Relaxed structures from a DFT study of the etch step (*Si)2SiBr2 → the surface without it + SiBr2(g) (SiBr2 leaving; once the site has reacted with 1 HBr) on Si(100)-(2×1), with one Br on each dimer atom

They can include metastable forms and reference structures, such as a clean host or a free molecule. Learned potentials proposed many of the starting structures, and made any amorphous part.

A slab (Br7H17Si55), relaxed in r2SCAN+rVV10 with the first 32 atoms held:
79
Lattice="10.8715 0 0 0 10.8715 0 0 0 27.5" pbc="T T F"
H 0.806 0.806 6.004
H 6.24 0.804 6
H 1.912 1.912 6.004
H 7.349 1.914 6
H 3.524 3.524 6.004
H 8.958 3.522 6
H 4.63 4.63 6.004
H 10.067 4.632 6
H 0.804 6.24 6
H 6.242 6.242 6.004
H 1.914 7.349 6
H 7.348 7.348 6.004
H 3.522 8.958 6
H 8.959 8.959 6.004
H 4.632 10.067 6
H 10.066 10.066 6.004
Si 0 0 6.927
Si 5.436 0 6.927
Si 2.718 2.718 6.927
Si 8.154 2.718 6.927
Si 0 5.436 6.927
Si 5.436 5.436 6.927
Si 2.718 8.154 6.927
Si 8.154 8.154 6.927
Si 4.077 1.359 8.286
Si 9.513 1.359 8.286
Si 1.359 4.077 8.286
Si 6.795 4.077 8.286
Si 4.077 6.795 8.286
Si 9.513 6.795 8.286
Si 1.359 9.513 8.286
Si 6.795 9.513 8.286
Si 8.135 0.019 9.642
Si 5.486 2.668 9.624
Si 10.859 2.736 9.638
Si 2.687 5.467 9.633
Si 5.418 8.166 9.638
Si 10.865 8.16 9.632
Si 8.169 5.414 9.667
Si 2.74 10.856 9.667
Si 4.097 4.056 10.846
Si 1.365 1.392 10.956
Si 1.326 6.828 11.034
Si 6.762 6.789 10.956
Si 9.497 9.529 10.953
Si 6.814 1.34 11.089
Si 9.533 4.056 11.08
Si 4.097 9.492 11.08
Si 2.765 2.785 12.245
Si 5.368 5.388 12.245
Si 10.866 0.034 12.27
Si 8.12 8.16 12.27
Si 0.025 5.446 12.449
Si 2.708 8.129 12.449
Si 8.19 2.689 12.487
Si 5.464 10.835 12.487
Si 4.037 1.417 13.681
Si 6.736 4.116 13.68
Si 1.704 4.314 13.688
Si 3.84 6.45 13.688
Si 9.424 6.829 13.695
Si 1.325 9.602 13.696
Si 9.646 1.341 13.816
Si 6.812 9.378 13.816
Si 2.235 0.561 14.912
Si 0.676 2.429 14.91
Si 7.592 5.919 14.91
Si 5.724 7.478 14.909
Si 10.454 8.571 14.868
Si 5.212 2.941 15.006
Si 8.75 10.275 15.03
H 4.269 3.885 15.665
Br 6.308 1.847 16.592
Br 0.359 7.795 16.813
Br 2.75 0.096 17.025
Br 0.127 2.905 17.016
Br 8.058 5.405 17.024
Br 5.248 8.026 17.015
Br 8.612 10.411 17.258
